Relaxed structures: amorphous SiO2/HfO2 with an oxide layer of 50% Lu and 50% Zr

Each slab has the added oxide between SiO2 below and HfO2 above. Learned potentials melted, quenched and relaxed it. DFT then relaxed only its middle, for up to 12 steps.

A slab (Hf24Lu4O110Si24Zr4), relaxed in r2SCAN:
166
Lattice="10.5 0 0 0 10.5 0 0 0 29" pbc="T T F"
O 3.967 4.629 5.072
O 3.258 1.998 5.308
O 1.226 3.705 5.364
O 4.621 7.228 5.405
Si 2.859 3.557 5.667
O 6.643 5.344 5.735
Si 5.016 5.669 5.819
O 9.648 1.973 6.136
O 9.304 4.615 6.115
O 6.356 9.007 6.07
O 3.869 9.921 6.124
O 8.404 7.239 6.173
Si 10.417 3.417 6.346
Si 4.815 8.59 6.339
O 8.76 9.915 6.297
Si 8.084 5.656 6.5
Si 3.644 0.997 6.554
Si 7.81 8.662 6.702
Si 8.967 0.831 7.085
O 5.014 1.647 7.143
O 2.965 3.715 7.279
O 4.716 5.544 7.397
O 7.546 1.38 7.643
O 2.458 1.23 7.697
O 0.539 3.223 7.865
O 4.599 8.04 7.869
O 8.011 5.58 8.129
O 2.336 6.853 8.053
Si 2.073 2.758 8.231
Si 6.07 1.26 8.29
Si 3.93 6.607 8.295
O 7.625 8.585 8.335
O 9.85 0.458 8.379
O 5.637 10.237 8.658
O 10.43 6.488 8.853
O 0.984 8.976 8.944
Si 1.251 7.379 9.209
Si 9.092 5.726 9.377
Si 6.675 9.289 9.432
Si 0.326 10.305 9.508
O 5.715 2.187 9.592
O 2.527 3.152 9.695
O 4.095 6.161 9.836
O 1.495 0.796 10.111
O 9.551 4.383 10.259
O 5.857 8.29 10.38
O 7.459 10.33 10.37
O 8.233 6.587 10.466
Si 2.11 2.096 10.841
O 1.584 7.19 10.77
O 9.951 9.925 10.81
O 9.037 1.889 10.865
Si 5.167 2.55 11.073
O 5.079 4.159 11.18
Si 8.685 0.33 11.279
Si 4.193 5.512 11.294
Si 9.832 3.204 11.357
O 3.589 1.862 11.538
O 0.919 2.833 11.625
Si 5.759 8.176 11.976
Si 8.198 6.575 12.071
O 5.017 6.684 12.207
O 5.978 1.867 12.252
O 2.957 5.199 12.26
O 7.269 7.851 12.566
O 9.691 6.369 12.663
Lu 1.374 6.524 12.731
O 8.428 0.182 12.822
O 4.987 9.312 12.768
O 9.456 3.496 12.919
O 7.456 5.343 12.856
Lu 4.668 0.805 13.438
Lu 8.96 1.607 14.175
Lu 5.781 5.877 14.178
Zr 8.951 4.939 14.329
O 1.73 8.071 14.325
O 5.187 3.89 14.482
O 3.087 1.895 14.731
O 1.549 4.9 14.769
O 0.349 1.251 14.913
O 7.783 3.24 14.972
Zr 3.275 3.924 15.149
O 10.134 6.523 15.114
O 5.755 1.126 15.23
O 3.958 6.141 15.292
O 7.439 5.916 15.477
Si 0.58 7.766 15.467
O 8.284 0.243 15.719
O 5.216 8.854 15.786
Zr 3.433 7.944 15.942
O 10.238 9.008 15.992
Hf 1.765 1.267 16.144
Hf 6.195 2.947 16.116
O 9.54 4.361 16.359
Hf 6.423 10.248 16.541
O 1.564 7.13 16.611
O 2.579 9.892 16.595
Hf 0.838 5.156 16.684
O 1.816 3.245 16.795
Si 9.271 10.013 16.789
O 4.328 3.587 16.936
Hf 8.128 5.595 17.34
O 10.281 0.547 17.58
O 6.697 1.54 17.552
O 8.022 9.224 17.559
O 6.845 4.104 17.77
O 9.953 6.446 17.755
O 3.547 7.916 18.006
O 3.188 1.374 18.088
O 6.663 6.823 18.124
O 2.108 5.11 18.49
Hf 3.229 9.96 18.52
O 5.551 9.997 18.608
Hf 3.255 3.33 18.66
Zr 6.692 8.321 19.258
Hf 6.868 1.225 19.533
O 4.523 4.966 19.488
O 8.409 5.318 19.516
Hf 3.24 6.558 19.507
O 1.548 10.037 19.536
Hf 0.088 0.834 19.617
O 8.541 0.247 19.724
Hf 9.968 6.651 19.683
Hf 6.555 4.406 19.752
O 1.287 2.437 19.913
O 5.188 2.612 19.934
O 7.932 2.818 20.043
O 1.384 7.312 20.058
O 4.9 7.777 20.13
O 8.543 7.94 20.087
O 3.147 1.166 21.705
O 6.644 1.168 21.704
O 10.142 1.166 21.701
O 3.147 6.416 21.704
O 6.64 6.417 21.706
O 10.145 6.415 21.701
O 3.148 3.693 21.896
O 6.641 3.694 21.898
O 10.146 3.691 21.896
O 3.147 8.943 21.897
O 6.643 8.944 21.895
O 10.145 8.943 21.896
Hf 1.397 2.577 22.184
Hf 4.894 2.576 22.188
Hf 8.394 2.577 22.185
Hf 1.395 7.828 22.182
Hf 4.895 7.826 22.186
Hf 8.394 7.828 22.185
Hf 3.147 5.163 23.287
Hf 6.644 5.162 23.289
Hf 10.146 5.163 23.284
Hf 3.147 10.412 23.288
Hf 6.646 10.413 23.288
Hf 10.146 10.415 23.285
O 1.391 1.208 23.658
O 4.899 1.207 23.664
O 8.397 1.207 23.66
O 1.398 4.015 23.711
O 4.893 4.012 23.719
O 8.394 4.013 23.711
O 1.392 6.457 23.654
O 4.895 6.456 23.662
O 8.397 6.454 23.655
O 1.398 9.267 23.709
O 4.896 9.264 23.715
O 8.394 9.265 23.711

A slab (Hf24Lu4O110Si24Zr4), relaxed in r2SCAN:
166
Lattice="10.5 0 0 0 10.5 0 0 0 30" pbc="T T F"
O 2.502 4.258 5.499
O 5.231 5.897 5.721
O 10.445 3.09 5.917
Si 3.899 4.96 6.148
O 7.493 2.953 6.343
O 7.966 6.501 6.378
Si 1.437 3.488 6.512
O 4.702 3.563 6.476
Si 9.06 3.06 6.858
Si 6.396 6.218 6.865
O 0.376 6.528 6.891
O 3.147 6.063 7.121
O 2.119 2.193 7.176
Si 6.14 3.351 7.225
Si 9.309 6.097 7.261
O 9.16 4.525 7.502
O 5.918 7.503 7.721
O 6.425 4.864 7.802
Si 1.668 5.991 7.811
O 9.197 1.808 7.891
O 1.319 4.409 7.872
O 5.834 2.175 8.295
O 3.481 0.656 8.541
O 5.696 10.062 8.459
Si 2.323 1.757 8.729
O 9.209 6.753 8.709
Si 6.169 8.598 8.88
Si 5.029 0.92 8.959
O 7.749 8.847 9.072
O 0.892 1.212 9.25
O 1.892 6.64 9.291
Si 9.854 1.72 9.374
Si 8.865 7.925 9.731
O 3.117 2.739 9.914
O 10.195 8.839 9.88
O 9.882 3.211 9.976
O 5.55 7.784 10.167
O 9.227 0.703 10.428
O 5.084 1.147 10.552
O 3.364 8.78 10.812
Si 1.731 6.218 10.864
Si 10.191 10.032 10.979
Si 4.315 2.476 11.137
O 3.354 6.166 11.207
Si 4.346 7.506 11.193
O 8.287 7.536 11.207
O 0.562 5.131 11.259
O 5.554 3.554 11.448
Si 9.904 3.877 11.446
O 1.245 10.284 11.399
O 8.323 4.052 11.843
O 1.24 7.561 11.763
Si 2.116 9.002 11.765
O 9.536 9.541 12.339
O 3.581 2.156 12.533
O 0.053 2.83 12.512
Si 6.863 3.469 12.51
Si 8.575 8.265 12.641
O 4.826 7.695 12.725
O 6.914 1.961 13.069
O 2.553 8.95 13.337
O 9.428 7.19 13.499
O 7.57 8.923 13.729
O 6.684 4.503 13.787
O 4.8 10.168 13.796
Si 4.183 8.688 13.856
Si 0.041 2.576 14.113
Zr 0.936 7.419 14.099
O 2.175 6.06 14.447
Zr 3.44 1.745 14.479
Lu 6.751 0.481 14.57
O 1.374 1.728 14.624
O 9.458 1.567 14.75
O 10.492 4.077 14.734
O 0.269 9.113 15.01
O 3.629 3.453 15.209
O 3.953 7.982 15.276
Lu 8.76 8.182 15.477
Zr 7.008 4.468 15.727
O 10.308 6.598 15.747
O 4.767 0.923 15.911
O 6.792 2.489 15.946
Hf 0.206 0.356 15.975
Si 10.434 5.018 16.057
Lu 3.338 5.35 16.093
O 7.304 6.734 16.228
O 6.323 9.177 16.219
O 8.883 10.084 16.533
O 2.092 10.405 16.6
O 8.976 4.577 16.733
O 5.423 4.916 16.783
O 1.305 4.869 16.927
Lu 4.157 9.422 16.89
Si 6.581 7.873 17.144
Hf 5.584 1.862 17.483
O 0.051 0.878 18.116
O 5.318 7.551 18.074
O 7.67 8.376 18.294
O 2.898 8.465 18.342
O 6.993 0.756 18.439
O 4.25 3.078 18.426
O 3.863 0.562 18.509
O 3.368 5.609 18.486
O 6.943 3.365 18.551
O 0.049 8.926 18.575
Hf 8.795 10.129 18.592
O 10.496 3.505 18.698
Zr 1.835 10.185 18.69
Hf 8.705 4.582 18.833
Hf 5.304 4.897 18.968
Hf 1.495 4.972 19.063
O 7.239 5.871 19.23
O 10.11 6.03 19.159
Hf 3.533 7.539 20.029
Hf 3.762 2.014 20.132
Hf 0.098 2.152 20.113
Hf 6.736 7.669 20.118
O 8.895 0.986 20.195
O 1.832 1.124 20.16
Hf 7.084 2.046 20.215
Hf 0.114 7.739 20.157
O 5.109 6.319 20.416
O 1.778 6.478 20.352
O 1.827 3.631 20.522
O 8.709 8.68 20.533
O 5.412 1.108 20.566
O 5.283 3.648 20.613
O 8.73 3.571 20.59
O 5.189 8.838 20.561
O 1.777 8.975 20.585
O 0.016 2.47 22.236
O 3.514 2.47 22.237
O 7.016 2.473 22.236
O 0.017 7.721 22.238
O 3.515 7.721 22.239
O 7.019 7.722 22.238
O 0.022 4.998 22.433
O 3.521 4.997 22.433
O 7.021 4.999 22.43
O 0.02 10.246 22.432
O 3.52 10.246 22.433
O 7.02 10.248 22.43
Hf 1.77 3.882 22.722
Hf 5.271 3.883 22.72
Hf 8.771 3.884 22.72
Hf 1.769 9.133 22.724
Hf 5.27 9.134 22.722
Hf 8.77 9.134 22.723
Hf 0.02 1.219 23.82
Hf 3.521 1.219 23.821
Hf 7.021 1.22 23.819
Hf 0.022 6.469 23.823
Hf 3.522 6.467 23.823
Hf 7.022 6.468 23.822
O 1.771 0.071 24.247
O 5.272 0.072 24.245
O 8.77 0.072 24.246
O 1.767 2.512 24.195
O 5.268 2.513 24.192
O 8.768 2.513 24.192
O 1.773 5.32 24.248
O 5.273 5.322 24.246
O 8.771 5.322 24.246
O 1.767 7.762 24.198
O 5.268 7.763 24.194
O 8.77 7.763 24.196

A slab (Hf24Lu4O110Si24Zr4), relaxed in r2SCAN:
166
Lattice="10.5 0 0 0 10.5 0 0 0 29" pbc="T T F"
O 4.016 4.548 5.375
O 9.2 5.596 5.447
O 1.372 5.433 5.494
O 5.059 8.904 5.455
O 6.581 5.103 5.581
O 3.246 7.139 5.554
O 7.426 7.683 5.62
O 5.934 2.507 5.738
O 7.062 10.428 5.693
O 8.515 2.015 5.842
O 2.529 9.743 5.833
O 0.161 3.307 6.014
Si 5.436 4.038 6.046
Si 2.9 5.617 5.962
Si 7.759 6.128 6.029
O 0.315 0.647 6.144
Si 3.629 8.592 6.126
Si 6.535 8.962 6.121
Si 0.003 4.905 6.168
Si 7.073 1.446 6.272
Si 9.963 1.967 6.544
Si 1.467 10.311 6.917
O 2.956 5.472 7.587
O 7.894 6.068 7.64
O 0.84 8.974 7.636
O 5.168 4.098 7.661
O 10.377 5.223 7.766
O 3.792 8.636 7.762
O 6.391 8.9 7.76
O 7.075 1.338 7.89
O 2.117 0.875 7.991
O 5.305 6.587 8.121
O 9.82 1.981 8.164
Si 4.356 5.309 8.386
O 4.625 1.343 8.47
Si 5.158 8.145 8.503
Si 9.157 5.873 8.619
Si 0.049 8.753 9.049
Si 6.076 1.49 9.137
O 9.694 7.375 9.117
Si 3.219 0.992 9.181
O 9.718 10.118 9.19
Si 9.793 1.192 9.538
O 8.802 4.924 9.849
O 4.171 4.821 9.915
O 3.164 10.024 9.882
O 6.09 2.872 9.969
O 6.17 0.217 10.096
O 5.17 8.12 10.135
O 0.523 1.61 10.447
O 8.529 1.649 10.417
O 2.958 2.002 10.45
O 0.944 8.67 10.479
Si 5.322 4.037 10.78
O 6.425 5.234 11.039
O 8.114 9.252 11.115
Si 2.296 9.433 11.097
Si 8.029 5.051 11.273
Si 6.901 10.188 11.428
Si 1.715 1.727 11.532
Si 4.844 8.191 11.74
O 3.225 8.367 11.87
Si 8.399 2.056 11.986
O 1.855 0.152 12.064
O 8.093 3.635 12.069
O 8.582 6.267 12.09
Lu 9.509 8.051 12.203
O 7.078 1.108 12.325
O 4.905 3.597 12.269
O 5.685 9.499 12.333
O 1.47 2.759 12.712
O 5.347 7.064 12.765
O 9.522 1.712 13.037
Zr 5.451 5.117 13.63
O 8.426 9.026 13.66
Lu 5.694 1.534 14.022
O 0.02 7.478 14.098
Hf 0.129 2.883 14.299
O 3.823 0.912 14.5
O 9.488 4.665 14.467
Zr 6.753 8.228 14.55
O 3.828 5.275 14.642
O 6.243 3.491 14.688
O 6.925 6.024 14.702
O 6.952 0.234 15.084
O 1.414 4.35 15.265
Lu 9.944 9.215 15.299
O 0.835 1.425 15.359
Zr 0.052 6.096 15.53
O 5.177 8.494 15.709
O 8.739 2.542 15.759
Hf 7.843 4.378 15.755
Si 2.739 5.147 15.807
Hf 2.555 0.6 15.893
O 1.51 9.355 15.899
O 8.021 8.131 16.013
O 1.998 6.55 16.177
Hf 7.868 0.983 16.651
O 9.382 5.146 17.048
O 10.244 7.751 16.95
O 3.425 4.566 17.151
O 9.45 10.249 17.231
O 6.181 1.785 17.37
O 3.258 1.871 17.357
O 6.553 4.453 17.387
O 3.269 9.872 17.543
Hf 1.713 8.231 17.674
Hf 5.011 8.602 17.674
O 6.785 9.826 17.757
Zr 4.815 3.14 17.865
Hf 8.324 8.253 18.012
O 6.421 7.26 18.242
O 3.527 7.375 18.215
O 1.052 6.654 18.84
O 8.293 1.435 18.86
Hf 2.959 0.633 19.133
O 1.182 1.481 19.065
Hf 10.106 5.255 19.07
Lu 2.883 5.544 19.107
Hf 6.864 5.468 19.119
Hf 10.029 0.428 19.158
O 8.614 6.681 19.21
Hf 6.407 0.645 19.266
O 1.317 9.453 19.366
O 4.72 1.797 19.478
O 4.939 4.484 19.492
O 1.261 4.201 19.611
O 8.364 4.196 19.628
O 4.907 9.654 19.578
O 8.552 9.428 19.661
O 6.611 0.178 21.248
O 3.11 5.426 21.239
O 6.612 5.428 21.238
O 10.11 5.426 21.238
O 3.108 0.179 21.251
O 10.108 0.178 21.253
O 3.11 2.898 21.438
O 6.607 2.899 21.439
O 10.108 2.899 21.439
O 3.11 8.152 21.443
O 6.608 8.151 21.442
O 10.109 8.151 21.443
Hf 1.359 4.013 21.72
Hf 4.859 4.012 21.722
Hf 8.358 4.013 21.721
Hf 1.359 9.266 21.735
Hf 4.86 9.264 21.733
Hf 8.359 9.265 21.734
Hf 3.109 1.429 22.833
Hf 6.608 1.427 22.832
Hf 10.107 1.431 22.834
Hf 3.109 6.674 22.825
Hf 6.608 6.674 22.825
Hf 10.108 6.673 22.825
O 1.36 0.132 23.21
O 4.863 0.13 23.207
O 8.357 0.132 23.209
O 1.359 2.574 23.25
O 1.358 5.378 23.195
O 4.86 5.378 23.195
O 8.361 5.379 23.195
O 4.857 2.572 23.253
O 8.357 2.574 23.251
O 1.359 7.819 23.254
O 4.857 7.818 23.255
O 8.357 7.819 23.253

A slab (Hf24Lu4O110Si24Zr4), relaxed in r2SCAN:
166
Lattice="10.5 0 0 0 10.5 0 0 0 29" pbc="T T F"
O 4.233 2.712 5.238
O 6.726 3.791 5.168
O 1.91 1.123 5.627
O 9.252 4.657 5.664
O 4.84 5.424 5.832
Si 5.255 3.833 5.853
O 0.233 6.815 5.981
O 0.331 9.541 6.003
Si 3.357 1.663 6.154
Si 7.985 3.82 6.196
O 4.16 0.255 6.382
O 8.288 2.269 6.514
O 8.543 8.26 6.457
Si 10.364 5.351 6.619
Si 10.164 8.204 6.616
Si 1.011 0.326 6.729
O 1.026 4.237 6.762
O 6.202 9.382 6.856
O 4.175 7.852 6.988
Si 4.406 6.244 7.198
Si 4.647 9.438 7.235
O 10.489 1.35 7.434
O 2.946 2.609 7.435
O 5.408 3.419 7.45
Si 7.622 9.087 7.51
O 7.623 4.59 7.586
O 3.037 5.492 7.588
Si 8.918 1.454 7.753
Si 2.288 4.052 7.763
O 8.337 10.475 7.846
O 1.908 10.267 7.953
O 9.9 5.67 8.152
O 10.433 8.205 8.23
Si 6.268 4.406 8.439
O 5.475 5.844 8.406
O 4.267 9.809 8.776
O 7.386 8.302 8.895
O 8.599 2.178 9.15
Si 10.288 6.881 9.158
Si 2.801 10.305 9.286
O 2.04 3.853 9.364
O 6.605 3.817 9.911
O 2.805 1.285 9.963
O 1.212 6.869 9.982
Si 7.694 2.696 10.343
O 9.178 6.742 10.33
Si 2.142 2.679 10.46
O 2.231 9.322 10.461
O 6.817 1.422 10.876
O 0.653 2.478 11.022
Si 1.501 8.027 11.069
O 8.638 3.17 11.578
O 3.065 3.183 11.721
Si 9.285 7.363 11.795
O 0.065 8.401 11.791
O 5.782 9.701 12.097
Si 6.279 0.782 12.194
Si 10.031 2.461 12.16
O 2.499 7.366 12.187
O 7.819 7.98 12.206
O 9.797 0.965 12.638
O 4.78 1.369 12.664
O 5.145 7.191 12.743
Si 6.371 8.316 12.754
O 9.605 6.219 12.886
Si 3.889 2.74 13.012
Si 3.601 7.311 13.311
O 10.37 3.417 13.438
O 4.913 3.874 13.496
O 7.064 0.842 13.613
Zr 9.195 4.85 14.197
O 3.532 8.738 14.197
O 2.979 2.187 14.266
Lu 9.117 0.155 14.38
O 7.271 5.76 14.396
O 3.409 6.129 14.425
O 6.407 8.706 14.352
Lu 4.975 10.403 14.371
O 8.987 8.652 14.843
Zr 5.386 5.27 14.856
O 1.205 8.162 15.218
O 8.459 3.432 15.622
Zr 7.742 7.504 15.609
Si 2.565 8.871 15.584
O 0.314 0.725 15.791
Zr 1.78 2.116 15.874
O 9.62 5.978 15.863
O 5.548 0.927 16.029
O 1.101 3.969 15.959
Lu 1.652 6.157 15.996
O 3.086 10.381 16.041
O 5.614 6.886 16.171
O 5.554 3.834 16.286
O 8.282 0.634 16.406
Hf 7.078 2.279 16.442
O 3.075 7.916 16.791
Lu 9.82 4.068 17.347
O 3.136 2.281 17.543
O 8.003 8.174 17.592
Hf 9.825 0.445 17.684
Hf 4.42 0.452 17.678
O 3.263 5.424 17.683
O 0.486 2.109 17.914
Hf 4.607 7.248 17.947
O 0.7 5.904 17.968
O 5.396 9.191 18.01
O 8.231 2.665 18.141
O 0.238 9.12 18.105
O 5.693 2.023 18.207
Hf 4.603 3.873 18.221
O 5.701 5.555 18.31
O 8.666 5.443 18.512
Hf 9.668 7.268 18.489
O 2.978 0.152 19.09
O 8.329 0.191 19.173
O 3.023 7.467 19.409
Hf 7.042 9.073 19.422
Hf 1.812 2.175 19.483
Hf 2.011 5.591 19.485
Hf 7.131 1.876 19.645
Hf 1.733 9.126 19.573
O 3.209 3.8 19.713
Hf 7.111 5.763 19.658
O 0.673 3.879 19.937
O 5.806 7.416 19.935
O 0.639 0.447 20.029
O 6.168 3.81 19.993
O 8.355 7.524 19.986
O 5.905 0.293 20.053
O 0.564 7.337 20.051
O 1.797 2.122 21.669
O 7.047 2.125 21.669
O 1.794 5.612 21.671
O 7.046 5.615 21.671
O 1.793 9.113 21.667
O 7.042 9.118 21.665
O 4.519 2.115 21.869
O 9.768 2.116 21.863
O 4.517 5.613 21.87
O 9.767 5.615 21.866
O 4.514 9.111 21.863
O 9.766 9.116 21.857
Hf 0.38 0.366 22.149
Hf 0.38 7.365 22.15
Hf 5.628 0.363 22.151
Hf 0.383 3.866 22.153
Hf 5.633 3.865 22.157
Hf 5.628 7.363 22.153
Hf 8.294 9.115 23.249
Hf 3.044 2.112 23.256
Hf 8.295 2.114 23.253
Hf 3.043 5.61 23.258
Hf 8.295 5.615 23.256
Hf 3.042 9.109 23.254
O 1.746 0.366 23.623
O 6.997 0.368 23.622
O 1.75 3.865 23.631
O 7.001 3.868 23.632
O 1.746 7.362 23.626
O 6.998 7.369 23.624
O 4.187 0.357 23.676
O 9.439 0.363 23.674
O 4.192 3.861 23.683
O 9.442 3.863 23.676
O 4.188 7.362 23.681
O 9.439 7.368 23.675

A slab (Hf24Lu4O110Si24Zr4), relaxed in r2SCAN:
166
Lattice="10.5 0 0 0 10.5 0 0 0 30" pbc="T T F"
O 2.177 1.953 5.426
O 4.917 3.121 5.689
O 10.025 1.533 5.845
O 7.594 2.522 5.941
O 1.139 9.95 5.947
O 7.888 10.375 6.074
Si 1.027 1.058 6.205
Si 3.613 2.255 6.199
O 4.228 0.771 6.373
Si 8.544 1.323 6.489
Si 6.32 3.353 6.526
O 6.665 4.953 6.533
O 7.317 7.693 6.471
O 0.892 7.412 6.685
O 9.104 5.886 6.806
O 3.289 8.769 6.824
O 0.946 4.78 7.027
Si 1.653 8.799 6.994
Si 7.544 6.204 7.113
Si 7.343 9.203 7.074
Si 0.102 6.146 7.335
Si 4.272 9.977 7.343
O 3.107 3.1 7.5
O 5.803 9.532 7.465
O 1.308 1.248 7.81
O 6.145 2.661 8.004
Si 2.081 4.221 8.035
O 8.712 1.345 8.134
O 3.034 5.487 8.39
O 8.376 9.32 8.354
O 1.35 9.315 8.535
O 3.615 0.023 8.728
O 7.179 6.339 8.692
Si 2.012 0.276 8.922
O 10.498 6.438 8.915
O 4.78 7.22 9.129
Si 8.544 0.18 9.258
O 1.305 3.621 9.294
O 5.195 4.687 9.393
Si 5.691 3.158 9.511
Si 4.037 5.843 9.548
Si 6.249 7.056 9.777
O 4.383 2.378 10.118
O 9.885 0.3 10.21
O 6.759 8.501 10.157
Si 9.972 6.156 10.414
O 7.411 0.279 10.493
O 1.991 0.621 10.494
O 8.663 5.247 10.601
O 6.836 3.049 10.688
Si 1.009 3.824 10.851
O 3.398 6.003 10.994
O 9.719 7.561 11.139
O 10.341 2.773 11.219
O 0.621 5.33 11.213
O 6.109 6.35 11.221
Si 7.016 9.434 11.396
Si 10.143 1.198 11.549
Si 3.812 2.862 11.572
O 2.323 3.438 11.66
Zr 7.238 4.767 11.881
Si 2.373 0.503 12.081
O 4.834 3.909 12.201
O 5.697 9.912 12.256
O 3.617 1.49 12.424
O 8.05 8.87 12.503
O 0.869 0.828 12.623
O 8.923 1.177 12.577
Si 9.347 7.851 12.697
Lu 6.825 1.718 12.775
Hf 4.248 5.907 12.797
O 2.978 9.666 12.769
O 7.83 3.539 13.4
O 8.82 6.419 13.431
O 0.12 8.422 13.429
Si 4.534 9.406 13.38
O 6.136 5.512 13.524
O 4.287 7.823 13.566
O 2.634 5.513 13.797
O 5.523 2.427 14.305
Lu 9.621 2.196 14.388
Lu 1.842 7.828 14.491
O 10.133 4.318 14.646
O 4.946 10.181 14.71
O 7.756 1.288 14.862
Si 9.276 5.701 14.884
Zr 6.283 4.205 15.046
O 1.264 2.125 15.43
Lu 1.765 4.365 15.467
O 10.328 6.744 15.558
Hf 6.007 1.06 15.848
O 1.83 9.544 15.805
O 7.976 5.317 15.857
O 5.053 5.514 15.857
O 2.287 6.466 16.143
Zr 1.972 0.704 16.73
O 5.884 2.899 16.739
O 3.165 4.11 17.188
O 7.142 0.498 17.367
O 4.011 0.981 17.36
O 0.555 4.631 17.454
Hf 4.012 5.997 17.466
Zr 0.616 6.709 17.489
O 0.341 1.407 17.887
Hf 7.351 5.582 18.1
O 8.992 6.721 18.123
O 5.66 7.149 18.08
Hf 4.466 3.02 18.208
O 8.491 4.004 18.444
O 2.445 7.035 18.413
O 0.25 8.458 18.521
O 5.443 4.698 18.569
Hf 10.282 3.257 18.655
O 2.064 10.158 18.906
Hf 7.281 0.575 19.26
O 2.759 2.228 19.409
Hf 3.929 0.262 19.476
O 5.809 9.722 19.502
Hf 0.054 10.497 19.516
O 5.584 1.873 19.591
O 8.64 9.59 19.58
O 9.128 1.709 19.667
Hf 9.307 7.671 19.922
Hf 5.408 7.713 19.991
O 7.376 6.47 20.115
Hf 1.972 7.996 20.087
O 0.414 6.32 20.181
O 3.991 6.288 20.25
O 3.743 8.906 20.384
O 0.338 3.608 20.706
O 0.357 8.972 20.855
O 7.432 3.679 21.123
O 3.971 3.643 21.177
O 0.529 1.111 21.278
O 3.859 1.068 21.348
O 7.387 1.18 21.399
Hf 2.24 2.612 21.405
Hf 9.091 2.604 21.581
Hf 5.701 2.684 21.601
O 2.16 7.079 21.946
O 5.662 7.078 21.94
O 9.174 7.075 21.945
Hf 0.432 5.541 22.144
Hf 3.932 5.545 22.143
Hf 7.436 5.542 22.142
O 2.181 4.556 22.641
O 5.682 4.558 22.64
O 9.18 4.552 22.65
O 2.165 9.649 22.622
O 9.165 9.645 22.625
O 5.67 9.651 22.611
Hf 0.411 0.248 23.17
Hf 7.413 0.25 23.171
Hf 3.912 0.25 23.16
O 2.171 1.586 23.325
O 5.669 1.586 23.327
O 9.172 1.582 23.343
Hf 5.668 7.986 23.746
Hf 2.167 7.981 23.751
Hf 9.171 7.978 23.753
O 0.422 6.727 23.89
O 3.921 6.731 23.883
O 7.422 6.733 23.881
O 0.417 9.168 24.471
O 3.923 9.172 24.463
O 7.411 9.171 24.471
